Relaxed surfaces of Ru7B3 (P63mc)

Miller indices refer to the conventional cell with roughly a = 7.5 Å, c = 4.7 Å. A slab's termination, or an adsorbate's site, needn't be the most stable one. Unless it was free, the lattice is the bulk crystal's, which may come from another functional.

A (10-10) slab (12 B and 28 Ru atoms), relaxed in r2SCAN:
40
Lattice="4.7026 0 0 0 7.4603 0 0 0 26.2298" pbc="T T F"
Ru 2.064 3.73 7.434
Ru 0.835 1.344 7.681
B 3.398 2.053 7.679
B 3.398 5.407 7.679
Ru 0.835 6.116 7.681
Ru 3.298 0 8.28
Ru 4.503 3.73 8.521
B 1.269 0 9.158
Ru 2.369 2.351 9.62
Ru 2.369 5.109 9.62
Ru 0.012 1.442 10.202
Ru 0.012 6.018 10.202
B 3.802 3.73 10.557
Ru 2.409 0 10.952
Ru 0.931 3.73 11.594
B 1.319 1.61 11.898
B 1.319 5.851 11.898
Ru 3.265 2.388 12.317
Ru 3.265 5.072 12.317
Ru 0.072 0 12.564
Ru 2.423 0 13.666
Ru 0.914 2.388 13.913
Ru 0.914 5.072 13.913
B 3.671 1.61 14.332
B 3.671 5.851 14.332
Ru 3.282 3.73 14.636
Ru 0.058 0 15.278
B 1.45 3.73 15.673
Ru 2.363 1.442 16.028
Ru 2.363 6.018 16.028
Ru 0.017 2.351 16.609
Ru 0.017 5.109 16.609
B 3.62 0 17.072
Ru 2.152 3.73 17.709
Ru 0.947 0 17.95
Ru 3.186 1.344 18.549
Ru 3.186 6.116 18.549
B 1.047 2.053 18.551
B 1.047 5.407 18.551
Ru 4.415 3.73 18.796

A (0001) slab (18 B and 42 Ru atoms), relaxed in r2SCAN with the first 20 atoms held:
60
Lattice="7.4603 0 0 -3.7302 6.4608 0 0 0 27.4131" pbc="T T F"
Ru 3.73 2.154 11.923
Ru -1.384 3.508 11.913
Ru 1.384 3.508 11.913
Ru 0 5.905 11.913
Ru 1.359 0.785 12.729
Ru 6.102 0.785 12.729
Ru 3.73 4.892 12.729
B 0 2.451 13.149
B -1.608 5.235 13.149
B 1.608 5.235 13.149
Ru 3.73 0.556 14.264
Ru 2.347 2.952 14.264
Ru 5.114 2.952 14.264
Ru 0 4.307 14.275
Ru 0 1.569 15.08
Ru -2.371 5.676 15.08
Ru 2.371 5.676 15.08
B 2.123 1.225 15.5
B 5.338 1.225 15.5
B 3.73 4.01 15.5
Ru -1.455 3.467 7.247
Ru 1.455 3.467 7.247
Ru 0 5.987 7.247
Ru 3.73 2.154 7.456
Ru 1.323 0.764 8.224
Ru 6.137 0.764 8.224
Ru 3.73 4.933 8.224
B 0 2.448 8.305
B -1.61 5.237 8.305
B 1.61 5.237 8.305
Ru 3.73 0.58 9.538
Ru 2.367 2.94 9.538
Ru 5.093 2.94 9.538
Ru 0 4.307 9.546
Ru 0 1.618 10.426
Ru -2.329 5.652 10.426
Ru 2.329 5.652 10.426
B 2.117 1.222 10.807
B 5.343 1.222 10.807
B 3.73 4.016 10.807
Ru -1.438 3.477 16.619
Ru 1.438 3.477 16.619
Ru 0 5.968 16.619
Ru 3.73 2.154 16.673
Ru 1.359 0.785 17.446
Ru 6.101 0.785 17.446
Ru 3.73 4.892 17.446
B 0 2.488 17.782
B -1.575 5.217 17.782
B 1.575 5.217 17.782
Ru 0 4.307 18.936
Ru 3.73 0.557 19.028
Ru 2.347 2.952 19.028
Ru 5.113 2.952 19.028
Ru 0 1.671 19.628
Ru -2.283 5.625 19.628
Ru 2.283 5.625 19.628
B 1.98 1.143 19.919
B 5.48 1.143 19.919
B 3.73 4.174 19.919

A (10-12) slab (30 B and 70 Ru atoms), relaxed in r2SCAN with the first 40 atoms held:
100
Lattice="7.4603 0 0 0 13.7508 0 0 0 25.4484" pbc="T T F"
Ru 1.359 1.153 10.645
Ru 6.102 1.153 10.645
Ru 1.384 5.712 10.619
Ru 6.077 5.712 10.619
Ru 1.384 12.065 10.809
Ru 6.077 12.065 10.809
Ru 3.73 7.292 10.913
Ru 3.73 4.443 11.093
B 1.608 7.758 11.191
B 5.853 7.758 11.191
Ru 0 9.813 11.629
B 0 13.482 11.61
Ru 3.73 1.893 12.009
Ru 3.73 11.044 12.049
B 0 5.142 12.143
Ru 1.359 3.432 12.318
Ru 6.102 3.432 12.318
Ru 0 7.271 12.566
B 1.608 10.865 12.562
B 5.853 10.865 12.562
Ru 2.347 13.392 12.829
Ru 5.114 13.392 12.829
Ru 2.371 8.833 12.854
Ru 5.089 8.833 12.854
Ru 2.347 5.994 13.019
Ru 5.114 5.994 13.019
Ru 0 1.22 13.122
Ru 0 12.123 13.302
B 2.123 1.687 13.4
B 5.338 1.687 13.4
Ru 3.73 3.742 13.839
B 3.73 7.411 13.819
Ru 0 9.573 14.219
Ru 0 4.973 14.259
B 3.73 12.821 14.353
Ru 2.371 11.111 14.527
Ru 5.089 11.111 14.527
Ru 3.73 1.2 14.775
B 2.123 4.794 14.772
B 5.338 4.794 14.772
Ru 0 8.346 7.331
Ru 3.73 0.271 7.663
B 0 3.877 7.907
Ru 3.73 9.408 7.969
B 1.588 9.481 8.082
B 5.872 9.481 8.082
Ru 1.243 1.981 8.178
Ru 6.218 1.981 8.178
Ru 0 5.992 8.277
Ru 2.351 11.708 8.443
Ru 5.109 11.708 8.443
Ru 2.218 4.394 8.568
Ru 5.243 4.394 8.568
Ru 2.315 7.296 8.613
Ru 5.146 7.296 8.613
B 2.061 0.125 8.792
B 5.4 0.125 8.792
Ru 0 13.284 8.872
Ru 0 10.612 8.979
B 3.73 5.835 9.19
Ru 3.73 2.157 9.372
Ru 0 8.031 9.815
B 3.73 11.249 9.929
Ru 0 3.413 9.988
Ru 2.359 9.527 10.188
Ru 5.101 9.527 10.188
B 2.132 3.232 10.299
B 5.329 3.232 10.299
Ru 3.73 13.387 10.264
Ru 1.333 7.343 15.008
Ru 6.127 7.343 15.008
Ru 1.399 2.748 15.098
Ru 6.062 2.748 15.098
Ru 1.4 13.663 15.244
Ru 6.06 13.663 15.244
Ru 3.73 8.89 15.43
Ru 3.73 6.159 15.522
B 1.589 9.403 15.622
B 5.872 9.403 15.622
B 0 1.338 16.02
Ru 0 11.471 16.091
Ru 3.73 12.693 16.435
Ru 3.73 3.609 16.512
Ru 1.356 5.148 16.656
Ru 6.104 5.148 16.656
B 0 6.821 16.946
Ru 0 8.929 16.959
Ru 2.448 1.277 17.141
Ru 5.012 1.277 17.141
B 1.646 12.564 17.093
B 5.814 12.564 17.093
Ru 2.311 10.467 17.183
Ru 5.149 10.467 17.183
Ru 2.232 7.622 17.331
Ru 5.228 7.622 17.331
Ru 0 2.763 17.473
B 1.985 3.326 17.505
B 5.475 3.326 17.505
Ru 0 0.036 17.581
B 3.73 8.995 17.78

A (11-20) slab (18 B and 42 Ru atoms), relaxed in r2SCAN with the first 20 atoms held:
60
Lattice="4.7026 0 0 0 12.9217 0 0 0 24.2517" pbc="T T F"
Ru 0.825 0.785 10.94
Ru 3.177 12.137 10.94
Ru 0.01 3.508 10.965
Ru 2.361 9.413 10.965
B 1.246 5.235 11.189
B 3.597 7.686 11.189
B 3.597 1.225 11.704
B 1.246 11.696 11.704
Ru 2.361 2.952 11.928
Ru 0.01 9.969 11.928
Ru 3.177 5.676 11.953
Ru 0.825 7.245 11.953
Ru 2.361 0.556 13.312
Ru 0.02 2.154 13.312
B 3.597 4.01 13.312
Ru 0.825 4.892 13.312
Ru 3.177 8.03 13.312
B 1.246 8.912 13.312
Ru 2.372 10.768 13.312
Ru 0.01 12.366 13.312
Ru 2.258 2.989 7.45
Ru 4.609 9.933 7.45
B 3.607 1.384 7.525
Ru 3.158 5.586 7.494
Ru 0.807 7.336 7.494
B 1.255 11.538 7.525
B 1.014 5.19 7.66
B 3.366 7.732 7.66
Ru 0.761 0.773 8.237
Ru 4.605 3.457 8.235
Ru 2.254 9.465 8.235
Ru 3.112 12.149 8.237
B 1.282 2.447 9.548
B 3.633 10.474 9.548
Ru 3.174 1.535 9.595
Ru 2.36 4.352 9.619
Ru 4.67 5.923 9.582
Ru 2.318 6.999 9.582
Ru 0.009 8.57 9.619
Ru 0.823 11.387 9.595
Ru 2.329 2.955 14.691
Ru 3.232 5.682 14.713
Ru 0.881 7.24 14.713
Ru 4.68 9.966 14.691
B 3.604 1.242 14.931
B 1.253 11.679 14.931
B 1.222 5.172 15.423
B 3.573 7.749 15.423
Ru 0.866 0.77 15.681
Ru 4.654 3.437 15.679
Ru 2.303 9.485 15.679
Ru 3.217 12.151 15.681
Ru 3.127 1.646 16.89
B 1.267 2.485 16.944
Ru 2.386 4.349 16.882
Ru 4.684 5.95 16.9
Ru 2.333 6.971 16.9
Ru 0.035 8.572 16.882
B 3.619 10.436 16.944
Ru 0.775 11.276 16.89

A (10-11) slab (18 B and 42 Ru atoms), relaxed in r2SCAN with the first 20 atoms held:
60
Lattice="7.4603 0 0 3.7302 7.991 0 0 0 24.7935" pbc="T T F"
Ru 7.46 3.368 11.021
Ru 3.73 5.99 11.012
Ru 7.46 7.289 11.076
Ru 2.347 1.77 11.176
Ru 5.114 1.77 11.176
B 2.123 3.894 11.159
B 5.338 3.894 11.159
B 5.338 7.259 11.618
B 9.583 7.259 11.618
Ru 7.46 0.681 11.982
Ru 6.102 5.386 12.461
Ru 8.819 5.386 12.461
Ru 3.73 3.806 12.615
B 3.73 1.642 12.798
Ru 2.371 0.048 13.438
Ru 5.089 0.048 13.438
Ru 1.384 2.704 13.404
Ru 6.077 2.704 13.404
Ru 3.73 6.475 13.567
B 7.46 4.287 13.781
Ru 3.73 3.354 7.241
B 2.058 1.034 7.426
B 5.402 1.034 7.426
Ru 6.048 6.878 7.427
Ru 8.872 6.878 7.427
Ru 7.46 0.469 7.495
Ru 7.46 4.601 7.573
B 5.306 4.64 7.689
B 9.615 4.64 7.689
Ru 3.73 5.964 8.255
Ru 1.402 2.613 8.624
Ru 6.059 2.613 8.624
Ru 3.73 1.125 8.675
B 7.46 6.952 8.959
Ru 5.182 7.941 9.595
Ru 9.739 7.941 9.595
Ru 6.094 5.302 9.666
Ru 8.827 5.302 9.666
Ru 3.73 3.671 9.751
B 7.46 1.516 9.895
Ru 7.46 0.805 14.728
Ru 3.73 2.078 14.898
Ru 2.398 4.554 14.939
Ru 5.062 4.554 14.939
Ru 7.46 6.153 14.925
B 5.336 6.693 15.001
B 9.584 6.693 15.001
B 1.577 2.097 15.488
B 5.884 2.097 15.488
Ru 7.46 3.598 15.749
Ru 2.325 0.195 16.273
Ru 5.135 0.195 16.273
Ru 3.73 6.759 16.399
B 3.73 4.714 16.93
Ru 2.399 3.016 17.093
Ru 5.061 3.016 17.093
Ru 5.994 5.486 17.084
Ru 8.927 5.486 17.084
Ru 7.46 1.389 17.16
B 7.46 6.966 17.248

A (21-31) slab (30 B and 70 Ru atoms), relaxed in r2SCAN with the first 32 atoms held:
100
Lattice="8.8188 0 0 1.8597 11.8598 0 0 0 24.9192" pbc="T T F"
Ru 8.259 5.689 10.49
Ru 1.871 7.181 10.506
B 1.812 2.087 10.872
B 5.138 9.506 10.91
Ru 6.208 1.437 10.975
Ru 8.611 2.925 11.006
Ru 3.85 5.386 10.956
Ru 6.814 10.774 11.208
B 1.27 5.372 11.544
B 2.418 10.944 11.844
Ru 4.289 7.788 11.853
B 7.04 3.985 12.105
Ru 6.28 6.008 12.312
Ru 8.699 7.485 12.319
Ru 3.767 1.188 12.412
Ru 2.196 3.558 12.353
B 8.187 9.557 12.404
Ru 0.942 1.035 12.585
Ru 5.02 3.462 12.564
Ru 9.217 11.407 12.554
Ru 1.948 9.025 12.657
Ru 4.378 10.518 12.674
B 4.32 5.423 13.039
B 5.786 0.982 13.077
Ru 8.715 4.773 13.143
Ru 6.358 8.722 13.123
Ru 2.3 6.261 13.174
Ru 7.462 2.25 13.375
B 3.778 8.708 13.712
B 3.066 2.42 14.011
Ru 6.797 11.124 14.02
B 9.547 7.321 14.272
B 6.703 10.805 7.508
Ru 8.065 1.015 7.73
B 6.204 4.266 7.703
B 3.716 9.197 7.996
Ru 3.7 0.656 8.081
B 3.256 2.862 8.139
Ru 7.891 8.917 8.137
Ru 9.273 6.423 8.205
Ru 3.031 11.196 8.216
Ru 5.642 2.366 8.316
Ru 1.791 8.613 8.305
B 9.781 10.531 8.334
Ru 8.16 3.818 8.413
Ru 4.226 4.72 8.437
Ru 6.598 6.17 8.355
B 2.542 6.213 8.565
Ru 1.344 1.997 8.797
Ru 5.436 9.848 8.809
Ru 8.012 11.553 8.815
Ru 4.224 7.373 9.057
B 7.513 2.052 9.366
Ru 1.751 4.456 9.608
B 8.687 7.661 9.696
B 4.509 0.699 9.972
Ru 6.212 4.133 10.148
Ru 8.571 0.25 10.209
Ru 3.724 2.732 10.199
B 5.69 6.222 10.237
Ru 3.088 9.668 10.293
Ru 2.503 0.062 10.382
Ru 6.699 8.1 10.382
Ru 9.114 9.62 10.391
Ru 4.725 6.902 14.529
Ru 8.785 9.316 14.51
Ru 2.363 10.794 14.499
B 8.856 1.022 14.567
Ru 6.268 4.525 14.636
Ru 1.072 2.888 14.722
Ru 7.556 6.765 14.722
Ru 2.535 0.506 14.83
Ru 3.466 4.375 14.772
Ru 4.962 1.987 14.857
Ru 6.983 0.238 15.215
B 6.784 8.752 15.2
B 8.34 4.38 15.299
Ru 2.43 8.073 15.256
Ru 4.836 9.676 15.305
Ru 1.221 5.645 15.572
B 4.398 0.08 15.867
Ru 7.35 2.645 16.18
B 5.548 5.787 16.382
B 3.203 10.732 16.547
Ru 0.503 0.9 16.599
Ru 7.367 10.219 16.61
Ru 2.94 2.25 16.678
Ru 8.725 7.877 16.714
Ru 5.048 3.763 16.805
Ru 3.554 6.274 16.829
Ru 6.028 7.754 16.837
Ru 10.024 10.134 16.8
B 2.717 4.385 16.899
Ru 7.565 5.404 16.898
Ru 5.473 1.149 17.246
Ru 0.712 3.545 17.156
B 7.333 0.161 17.275
Ru 4.913 11.552 17.309
B 1.919 7.976 17.352
Ru 3.702 8.941 17.491

A (30-31) slab (36 B and 84 Ru atoms), relaxed in r2SCAN with the first 48 atoms held:
120
Lattice="7.4603 0 0 3.7302 15.5168 0 0 0 26.3895" pbc="T T F"
Ru 2.371 0.525 11.082
Ru 5.089 0.525 11.082
B 5.338 11.312 11.126
B 9.583 11.312 11.126
Ru 3.73 2.989 11.347
B 7.46 8.664 11.261
Ru 7.46 10.786 11.263
Ru 7.46 4.638 11.46
Ru 6.102 13.251 11.529
Ru 8.819 13.251 11.529
B 3.73 5.877 11.7
Ru 6.077 7.099 11.708
Ru 8.844 7.099 11.708
B 1.608 3.229 11.835
B 5.853 3.229 11.835
Ru 7.46 1.826 11.929
Ru 3.73 14.742 11.961
Ru 2.347 9.468 12.181
Ru 5.114 9.468 12.181
Ru 3.73 11.949 12.439
Ru 2.371 4.8 13.04
Ru 5.089 4.8 13.04
B 1.608 0.07 13.084
B 5.853 0.07 13.084
B 7.46 12.939 13.219
Ru 7.46 15.062 13.221
Ru 3.73 7.265 13.305
Ru 7.46 8.914 13.418
Ru 2.371 2.009 13.487
Ru 5.089 2.009 13.487
B 3.73 10.152 13.658
Ru 6.077 11.375 13.666
Ru 8.844 11.375 13.666
B 5.853 7.504 13.793
B 9.068 7.504 13.793
Ru 7.46 3.5 13.919
Ru 7.46 6.101 13.887
Ru 5.114 13.744 14.139
Ru 9.807 13.744 14.139
Ru 7.46 0.707 14.397
B 1.608 4.346 15.042
B 5.853 4.346 15.042
Ru 2.371 9.076 14.998
Ru 5.089 9.076 14.998
B 3.73 1.698 15.177
Ru 3.73 3.82 15.179
Ru 3.73 11.54 15.263
Ru 7.46 13.19 15.376
B 2.048 2.725 7.388
B 5.412 2.725 7.388
B 7.46 0.078 7.451
Ru 7.46 2.191 7.553
Ru 1.375 4.654 7.822
Ru 6.086 4.654 7.822
Ru 3.73 11.6 7.757
B 7.46 13.023 7.88
Ru 5.175 13.906 7.897
Ru 9.745 13.906 7.897
Ru 3.73 8.665 8.075
B 5.19 10.143 8.082
B 9.73 10.143 8.082
Ru 3.73 5.992 8.23
Ru 2.295 0.833 8.251
Ru 5.165 0.833 8.251
Ru 3.73 3.308 8.419
B 1.987 7.003 8.759
B 5.474 7.003 8.759
Ru 6.107 11.708 9.095
Ru 8.814 11.708 9.095
B 7.46 4.398 9.319
Ru 7.46 6.568 9.408
Ru 7.46 0.351 9.536
Ru 7.46 14.229 9.45
Ru 6.063 8.884 9.564
Ru 8.857 8.884 9.564
B 3.73 1.566 9.676
Ru 1.409 2.78 9.748
Ru 6.051 2.78 9.748
Ru 3.73 12.972 9.941
B 5.333 14.462 9.867
B 9.587 14.462 9.867
Ru 3.73 10.372 10.048
Ru 2.345 5.157 10.246
Ru 5.116 5.157 10.246
Ru 3.73 7.639 10.446
Ru 2.384 6.288 15.448
Ru 5.076 6.288 15.448
Ru 2.363 0.117 15.602
Ru 5.097 0.117 15.602
B 3.73 14.394 15.639
Ru 7.46 10.322 15.794
B 5.848 11.77 15.784
B 9.073 11.77 15.784
Ru 7.46 7.773 15.878
Ru 1.44 2.49 16.049
Ru 6.021 2.49 16.049
Ru 7.46 4.922 16.352
Ru 5.134 13.426 16.892
Ru 9.786 13.426 16.892
Ru 7.46 0.407 17.127
Ru 3.73 8.081 17.087
B 5.795 8.662 17.114
B 9.126 8.662 17.114
Ru 3.73 1.88 17.275
Ru 5.082 10.608 17.319
Ru 9.839 10.608 17.319
B 3.73 6.059 17.494
B 7.46 3.044 17.551
Ru 2.381 4.311 17.635
Ru 5.08 4.311 17.635
Ru 7.46 14.575 17.603
Ru 7.46 11.987 17.676
B 2.064 0.303 17.777
B 5.397 0.303 17.777
Ru 6.128 6.664 17.82
Ru 8.793 6.664 17.82
Ru 7.46 9.271 18.133
Ru 1.44 2.11 18.627
Ru 6.02 2.11 18.627
Ru 7.46 4.634 18.847

A (21-30) slab (30 B and 70 Ru atoms), relaxed in r2SCAN with the first 38 atoms held:
100
Lattice="4.7026 0 0 0 19.7382 0 0 0 27.5892" pbc="T T F"
Ru 3.177 15.639 11.501
B 1.246 6.247 11.671
B 3.597 2.212 11.923
Ru 0.825 12.558 12.094
Ru 0.01 4.594 12.218
B 3.597 11.692 12.261
B 1.246 19.544 12.387
Ru 0.01 17.805 12.493
Ru 0.02 9.869 12.611
Ru 0.825 1.923 12.757
Ru 2.361 8.3 12.913
Ru 0.825 15.126 12.983
Ru 3.177 0.383 13.053
Ru 0.01 7.208 13.123
Ru 3.177 13.585 13.28
Ru 2.372 5.639 13.425
Ru 2.361 17.441 13.544
B 3.597 15.703 13.65
B 1.246 3.817 13.776
Ru 2.361 10.915 13.819
Ru 3.177 2.951 13.943
B 1.246 13.296 14.113
B 3.597 9.261 14.365
Ru 0.825 19.607 14.536
Ru 0.01 11.643 14.66
B 3.597 18.741 14.703
B 1.246 6.855 14.829
Ru 0.01 5.117 14.935
Ru 0.02 16.918 15.053
Ru 0.825 8.973 15.199
Ru 0.825 2.437 15.425
Ru 2.361 15.35 15.355
Ru 3.177 7.432 15.495
Ru 0.01 14.258 15.565
Ru 3.177 0.896 15.722
Ru 2.372 12.689 15.867
Ru 2.361 4.753 15.986
B 3.597 3.014 16.092
Ru 0.78 18.182 7.443
B 3.574 17.334 7.466
Ru 0.014 15.542 7.884
Ru 2.311 13.934 8.182
Ru 0.776 0.953 8.329
Ru 4.66 12.935 8.37
Ru 3.218 19.241 8.41
B 3.367 1.63 8.58
Ru 2.388 11.358 8.691
Ru 2.019 3.256 8.893
Ru 2.291 16.609 8.9
B 1.271 9.521 8.99
Ru 3.115 8.688 9.198
B 1.245 18.943 9.287
B 3.586 14.954 9.472
B 3.393 4.749 9.672
Ru 0.799 5.433 9.824
Ru 4.666 17.282 9.805
Ru 4.469 2.896 9.963
Ru 4.649 10.688 10.041
B 1.211 12.444 9.955
Ru 0.864 14.595 10.294
Ru 2.305 1.232 10.494
Ru 0.859 8.052 10.55
Ru 3.226 13.067 10.574
Ru 4.651 0.196 10.73
Ru 3.233 6.527 10.843
Ru 2.365 18.317 10.999
Ru 2.328 10.394 11.108
B 3.598 8.662 11.187
B 1.238 16.502 11.334
Ru 2.343 3.902 11.4
Ru 2.306 18.004 16.249
B 1.259 10.859 16.26
Ru 3.17 9.976 16.373
B 1.307 0.587 16.621
B 3.577 16.297 16.83
Ru 0.828 6.973 16.949
Ru 4.666 18.669 17.085
B 3.641 6.079 17.167
Ru 4.601 12.105 17.364
Ru 4.696 4.199 17.451
Ru 0.9 15.991 17.548
B 1.056 13.854 17.594
Ru 3.185 14.376 17.743
Ru 2.278 2.669 17.762
Ru 0.762 9.478 17.86
Ru 4.645 1.617 17.977
Ru 3.109 7.973 18.145
Ru 2.265 11.779 18.244
B 3.608 10.192 18.453
Ru 2.132 19.67 18.492
Ru 2.234 5.344 18.62
Ru 3.115 17.131 18.62
B 1.03 17.782 18.799
B 1.267 7.494 18.968
Ru 4.59 5.958 19.324
B 3.359 3.799 19.553
Ru 4.411 19.279 19.588
Ru 0.8 3.448 19.766
B 0.979 1.3 19.906
Ru 3.088 1.831 20.083

A (11-20) slab (36 B and 84 Ru atoms), relaxed in r2SCAN:
120
Lattice="4.7026 0 0 0 25.8434 0 0 0 25.6105" pbc="T T F"
B 1.266 15.367 7.341
Ru 3.113 14.547 7.395
Ru 2.412 17.241 7.365
Ru 4.691 18.879 7.354
Ru 2.339 19.899 7.351
Ru 0.072 21.544 7.378
B 3.635 23.413 7.366
Ru 0.783 24.245 7.435
Ru 4.661 16.361 8.563
Ru 2.325 22.412 8.581
Ru 0.895 13.656 8.685
Ru 3.265 25.126 8.699
Ru 0.844 0.914 8.792
Ru 4.616 3.499 8.833
Ru 2.253 9.414 8.818
Ru 3.172 12.002 8.768
B 1.249 18.1 8.805
B 3.607 20.668 8.803
B 1.266 5.099 8.896
B 3.615 7.821 8.884
B 3.425 1.391 8.999
B 1.054 11.538 8.967
B 3.574 14.069 9.311
B 1.247 24.697 9.351
Ru 3.248 18.607 9.535
Ru 0.908 20.172 9.538
Ru 2.258 3.031 9.602
Ru 3.126 5.694 9.602
Ru 0.769 7.226 9.594
Ru 4.598 9.896 9.573
Ru 2.349 15.861 9.566
Ru 0.009 22.905 9.59
Ru 2.366 0.597 10.922
B 3.653 4.029 10.917
B 1.298 8.902 10.89
Ru 4.69 12.324 10.887
Ru 0.035 15.033 10.918
B 3.63 16.909 10.92
Ru 0.842 17.808 10.916
Ru 3.203 20.963 10.925
B 1.286 21.851 10.945
Ru 2.405 23.734 10.94
Ru 0.04 2.128 11.009
Ru 0.84 4.938 10.976
Ru 3.188 7.988 10.966
Ru 2.381 10.792 10.992
Ru 2.349 13.419 10.958
Ru 0.022 25.347 10.993
Ru 2.391 2.97 12.318
Ru 3.19 5.691 12.298
Ru 0.857 7.261 12.304
Ru 0.023 9.968 12.281
Ru 2.386 15.869 12.305
Ru 3.24 18.588 12.284
Ru 0.868 20.149 12.28
Ru 0.049 22.882 12.339
B 1.246 11.7 12.539
B 3.629 14.146 12.524
B 3.615 1.235 12.582
B 1.293 24.609 12.568
B 1.263 18.147 13.028
B 3.645 20.617 13.043
B 1.278 5.236 13.086
B 3.597 7.682 13.071
Ru 0.889 0.794 13.326
Ru 0.035 3.513 13.305
Ru 2.374 9.415 13.329
Ru 3.209 12.122 13.307
Ru 0.838 13.691 13.312
Ru 0.04 16.412 13.293
Ru 2.4 22.343 13.272
Ru 3.219 25.077 13.33
Ru 0.03 8.59 14.619
Ru 0.837 11.394 14.644
Ru 3.191 14.445 14.634
Ru 2.392 17.254 14.601
Ru 2.373 19.879 14.618
Ru 3.194 1.575 14.694
B 1.279 2.474 14.69
Ru 2.386 4.35 14.693
Ru 4.701 5.963 14.653
Ru 2.339 7.058 14.723
B 3.649 10.481 14.72
B 1.302 15.353 14.693
Ru 0.014 18.786 14.689
Ru 0.053 21.492 14.671
B 3.637 23.374 14.666
Ru 0.851 24.262 14.686
Ru 4.7 3.521 16.045
Ru 2.247 9.486 16.037
Ru 3.12 12.156 16.016
Ru 0.775 13.688 16.009
Ru 4.609 16.351 16.008
Ru 2.361 22.321 16.021
Ru 0.896 0.776 16.075
Ru 3.259 25.054 16.072
B 1.223 5.313 16.299
B 3.599 20.529 16.259
B 3.405 7.844 16.644
B 1.074 17.991 16.611
B 1.264 11.561 16.727
B 3.617 14.283 16.715
B 3.6 1.283 16.806
Ru 0.821 7.381 16.842
Ru 4.604 9.968 16.793
Ru 2.265 15.883 16.778
Ru 3.196 18.469 16.818
B 1.255 24.557 16.807
Ru 3.246 5.726 16.926
Ru 0.914 20.1 16.911
Ru 2.31 3.022 17.047
Ru 4.676 22.813 17.029
Ru 0.061 2.141 18.245
Ru 0.761 4.835 18.215
Ru 3.135 20.981 18.175
B 1.284 21.813 18.245
Ru 2.423 23.681 18.233
Ru 2.34 0.503 18.257
B 3.617 4.015 18.269
Ru 4.69 25.327 18.26
